Relaxed structures: Fm-3m SrSe(100) on P-3m1 BaMg2Bi2(0001)

8 cells of SrSe(100) on 7 of BaMg2Bi2(0001), with [01-1] along [1-100]; the film is strained by −3.8% and −4.8% in the plane and +1.2% along its normal. The learned potential PET-MAD placed the film on the substrate, for up to three pairs of terminations. DFT then relaxed up to 6 Å on each side of the interface, with the rest of the substrate held and the rest of the film rigid, and the same atoms of each slab alone.

The interface (21 Ba, 42 Bi, 42 Mg, 48 Se and 48 Sr atoms), relaxed in r2SCAN+rVV10:
201
Lattice="0 8.4186 0 -17.0117 -4.2093 0 0 0 56" pbc="T T F"
Mg -14.585 -2.804 7.539
Mg -12.155 1.406 7.539
Mg -7.294 1.406 7.539
Mg -2.434 1.406 7.539
Mg -9.724 5.615 7.539
Mg -4.864 5.615 7.539
Mg -0.003 5.615 7.539
Bi -12.152 -1.402 8.092
Bi -7.291 -1.402 8.092
Bi -14.582 2.807 8.092
Bi -9.722 2.807 8.092
Bi -4.861 2.807 8.092
Bi -0.001 2.807 8.092
Bi -2.431 7.017 8.092
Ba -17.009 -4.205 10.392
Ba -14.579 0.004 10.392
Ba -9.718 0.004 10.392
Ba -4.858 0.004 10.392
Ba -12.149 4.213 10.392
Ba -7.288 4.213 10.392
Ba -2.428 4.213 10.392
Bi -14.582 -2.806 12.595
Bi -12.151 1.403 12.595
Bi -7.291 1.403 12.595
Bi -2.43 1.403 12.595
Bi -9.721 5.612 12.595
Bi -4.861 5.612 12.595
Bi 0 5.612 12.595
Mg -12.151 -1.403 13.527
Mg -7.291 -1.403 13.527
Mg -14.582 2.806 13.527
Mg -9.721 2.806 13.527
Mg -4.861 2.806 13.527
Mg 0 2.806 13.527
Mg -2.43 7.016 13.527
Mg -14.582 -2.806 15.541
Mg -12.151 1.403 15.541
Mg -7.291 1.403 15.541
Mg -2.43 1.403 15.541
Mg -9.721 5.612 15.541
Mg -4.861 5.612 15.541
Mg 0 5.612 15.541
Bi -12.151 -1.403 16.473
Bi -7.291 -1.403 16.473
Bi -14.582 2.806 16.473
Bi -9.721 2.806 16.473
Bi -4.861 2.806 16.473
Bi 0 2.806 16.473
Bi -2.43 7.016 16.473
Ba -14.582 0 18.658
Ba -9.721 0 18.658
Ba -4.861 0 18.658
Ba 0 0 18.658
Ba -12.151 4.209 18.658
Ba -7.291 4.209 18.658
Ba -2.43 4.209 18.658
Bi -14.582 -2.806 20.843
Bi -12.151 1.403 20.843
Bi -7.291 1.403 20.843
Bi -2.43 1.403 20.843
Bi -9.721 5.612 20.843
Bi -4.861 5.612 20.843
Bi 0 5.612 20.843
Mg -12.151 -1.403 21.775
Mg -7.291 -1.403 21.775
Mg -14.582 2.806 21.775
Mg -9.721 2.806 21.775
Mg -4.861 2.806 21.775
Mg 0 2.806 21.775
Mg -2.43 7.016 21.775
Mg -14.582 -2.806 23.79
Mg -12.151 1.403 23.79
Mg -7.291 1.403 23.79
Mg -2.43 1.403 23.79
Mg -9.721 5.612 23.79
Mg -4.861 5.612 23.79
Mg 0 5.612 23.79
Bi -12.151 -1.403 24.721
Bi -7.291 -1.403 24.721
Bi -14.582 2.806 24.721
Bi -9.721 2.806 24.721
Bi -4.861 2.806 24.721
Bi 0 2.806 24.721
Bi -2.43 7.016 24.721
Ba -9.682 -0.006 26.878
Ba -4.839 -0.003 26.86
Ba -12.168 4.207 26.861
Ba -7.333 4.201 26.87
Ba -0.002 8.402 26.908
Ba -14.584 0.024 26.957
Ba -2.431 4.237 26.959
Bi -14.644 -2.793 29.142
Bi -7.091 1.401 29.121
Bi -2.353 1.415 29.143
Bi -9.91 5.611 29.122
Bi -5.101 5.615 29.137
Bi -11.926 1.411 29.151
Bi -0.017 5.683 29.326
Mg -14.307 2.882 29.849
Mg -7.638 -1.306 29.945
Mg -9.365 2.905 29.943
Mg -2.775 7.112 29.91
Mg -17.001 -1.341 30.029
Mg -12.328 -1.334 29.987
Mg -4.661 2.88 29.982
Se -8.409 -1.167 32.614
Sr -10.666 0.937 32.59
Sr -6.344 0.943 32.597
Se -8.538 3.043 32.609
Se -12.818 3.061 32.65
Sr -6.28 5.145 32.578
Sr -10.602 5.153 32.606
Se -4.111 7.266 32.616
Sr -14.868 -3.262 32.69
Se -16.972 -1.192 32.727
Se -12.722 -1.172 32.671
Sr -14.917 0.942 32.672
Sr -2.065 0.952 32.69
Se -4.222 3.039 32.665
Sr -2.009 5.148 32.672
Se -16.971 3.093 32.887
Sr -12.714 -1.16 35.83
Sr -8.461 -1.159 35.791
Se -14.846 0.93 35.823
Se -10.595 0.946 35.773
Se -6.345 0.947 35.782
Sr -12.735 3.053 35.792
Sr -8.476 3.051 35.788
Sr -4.224 3.05 35.826
Se -2.092 5.14 35.82
Se -10.59 5.158 35.79
Se -6.341 5.157 35.767
Sr -4.201 7.261 35.787
Se -14.837 -3.246 35.86
Sr -16.974 -1.167 35.861
Se -2.101 0.962 35.856
Sr -16.973 3.058 35.873
Sr -14.848 -3.262 38.973
Se -16.974 -1.157 38.973
Se -12.721 -1.157 38.973
Se -8.468 -1.157 38.973
Sr -14.848 0.947 38.973
Sr -10.595 0.947 38.973
Sr -6.342 0.947 38.973
Sr -2.089 0.947 38.973
Se -16.974 3.052 38.973
Se -12.721 3.052 38.973
Se -8.468 3.052 38.973
Se -4.215 3.052 38.973
Sr -10.595 5.156 38.973
Sr -6.342 5.156 38.973
Sr -2.089 5.156 38.973
Se -4.215 7.261 38.973
Se -14.848 -3.262 42.137
Sr -16.974 -1.157 42.137
Sr -12.721 -1.157 42.137
Sr -8.468 -1.157 42.137
Se -14.848 0.947 42.137
Se -10.595 0.947 42.137
Se -6.342 0.947 42.137
Se -2.089 0.947 42.137
Sr -16.974 3.052 42.137
Sr -12.721 3.052 42.137
Sr -8.468 3.052 42.137
Sr -4.215 3.052 42.137
Se -10.595 5.156 42.137
Se -6.342 5.156 42.137
Se -2.089 5.156 42.137
Sr -4.215 7.261 42.137
Sr -14.846 -3.258 45.306
Se -16.973 -1.153 45.28
Se -12.72 -1.153 45.28
Se -8.467 -1.153 45.28
Sr -14.846 0.951 45.306
Sr -10.593 0.951 45.306
Sr -6.34 0.951 45.306
Sr -2.087 0.951 45.306
Se -16.973 3.056 45.28
Se -12.72 3.056 45.28
Se -8.467 3.056 45.28
Se -4.214 3.056 45.28
Sr -10.593 5.16 45.306
Sr -6.34 5.16 45.306
Sr -2.087 5.16 45.306
Se -4.214 7.266 45.28
Sr -16.972 -1.152 48.385
Sr -12.719 -1.152 48.385
Sr -8.466 -1.152 48.385
Sr -16.972 3.058 48.385
Sr -12.719 3.058 48.385
Sr -8.466 3.058 48.385
Sr -4.213 3.058 48.385
Sr -4.213 7.267 48.385
Se -14.845 -3.256 48.474
Se -14.845 0.953 48.474
Se -10.592 0.953 48.474
Se -6.339 0.953 48.474
Se -2.086 0.953 48.474
Se -10.592 5.163 48.474
Se -6.339 5.163 48.474
Se -2.086 5.163 48.474

The strained slab of Fm-3m SrSe(100) alone (48 Se and 48 Sr atoms), relaxed in r2SCAN+rVV10:
96
Lattice="0 8.4186 0 -17.0117 -4.2093 0 0 0 30.24" pbc="T T F"
Se -16.971 -1.153 7.203
Se -12.717 -1.152 7.206
Se -8.464 -1.153 7.203
Se -16.97 3.057 7.206
Se -12.718 3.056 7.202
Se -8.463 3.056 7.208
Se -4.212 3.056 7.205
Se -4.211 7.267 7.206
Sr -14.844 -3.256 7.294
Sr -14.844 0.952 7.29
Sr -10.59 0.952 7.292
Sr -6.337 0.951 7.292
Sr -2.085 0.951 7.293
Sr -10.591 5.161 7.29
Sr -6.338 5.161 7.294
Sr -2.086 5.162 7.291
Se -14.847 -3.26 10.396
Sr -16.973 -1.155 10.366
Sr -12.72 -1.155 10.369
Sr -8.467 -1.155 10.366
Se -10.594 0.949 10.395
Se -14.846 0.95 10.394
Se -6.341 0.95 10.395
Se -2.087 0.95 10.396
Sr -16.974 3.053 10.368
Sr -12.72 3.054 10.363
Sr -8.467 3.054 10.369
Sr -4.214 3.054 10.366
Se -10.593 5.159 10.396
Se -6.34 5.159 10.396
Se -2.088 5.16 10.394
Sr -4.213 7.263 10.37
Sr -14.846 -3.262 13.537
Se -16.973 -1.158 13.537
Se -12.72 -1.158 13.537
Se -8.467 -1.158 13.537
Sr -14.846 0.947 13.537
Sr -10.594 0.947 13.537
Sr -6.34 0.947 13.537
Sr -2.088 0.947 13.537
Se -16.973 3.052 13.537
Se -12.72 3.052 13.537
Se -8.467 3.052 13.537
Se -4.214 3.052 13.537
Sr -10.594 5.156 13.537
Sr -6.34 5.156 13.537
Sr -2.088 5.156 13.537
Se -4.214 7.261 13.537
Se -14.846 -3.262 16.701
Sr -16.973 -1.158 16.701
Sr -12.72 -1.158 16.701
Sr -8.467 -1.158 16.701
Se -14.846 0.947 16.701
Se -10.594 0.947 16.701
Se -6.34 0.947 16.701
Se -2.088 0.947 16.701
Sr -16.973 3.052 16.701
Sr -12.72 3.052 16.701
Sr -8.467 3.052 16.701
Sr -4.214 3.052 16.701
Se -10.594 5.156 16.701
Se -6.34 5.156 16.701
Se -2.088 5.156 16.701
Sr -4.214 7.261 16.701
Se -16.971 -1.153 19.843
Se -12.718 -1.153 19.843
Se -8.465 -1.153 19.843
Se -16.971 3.056 19.843
Se -12.718 3.056 19.843
Se -8.465 3.056 19.843
Se -4.213 3.056 19.843
Se -4.213 7.265 19.843
Sr -14.845 -3.258 19.87
Sr -14.845 0.951 19.87
Sr -10.591 0.951 19.87
Sr -6.339 0.951 19.87
Sr -2.086 0.951 19.87
Sr -10.591 5.16 19.87
Sr -6.339 5.16 19.87
Sr -2.086 5.16 19.87
Sr -16.97 -1.152 22.949
Sr -12.717 -1.152 22.949
Sr -8.464 -1.152 22.949
Sr -16.97 3.057 22.949
Sr -12.717 3.057 22.949
Sr -8.464 3.057 22.949
Sr -4.211 3.057 22.949
Sr -4.211 7.267 22.949
Se -14.844 -3.256 23.038
Se -14.844 0.953 23.038
Se -10.591 0.953 23.038
Se -6.338 0.953 23.038
Se -2.085 0.953 23.038
Se -10.591 5.162 23.038
Se -6.338 5.162 23.038
Se -2.085 5.162 23.038
